Relaxed structures from a DFT study of NiAl (Pm-3m)

They can include metastable forms and reference structures, such as a clean host or a free molecule. Learned potentials proposed many of the starting structures, and made any amorphous part.

A crystal (1 Al and 1 Ni atoms), relaxed in rev-vdW-DF2:
2
Lattice="2.8806 0 0 0 2.8806 0 0 0 2.8806" pbc="T T T"
Ni 0 0 0
Al 1.44 1.44 1.44

A crystal (1 Al and 1 Ni atoms), relaxed in r2SCAN+rVV10:
2
Lattice="2.8574 0 0 0 2.8574 0 0 0 2.8574" pbc="T T T"
Ni 0 0 0
Al 1.429 1.429 1.429

A crystal (1 Al and 1 Ni atoms), relaxed in optB88-vdW:
2
Lattice="2.8877 0 0 0 2.8877 0 0 0 2.8877" pbc="T T T"
Ni 0 0 0
Al 1.444 1.444 1.444

A crystal (1 Al and 1 Ni atoms), relaxed in RPBE:
2
Lattice="2.9165 0 0 0 2.9165 0 0 0 2.9165" pbc="T T T"
Ni 0 0 0
Al 1.458 1.458 1.458
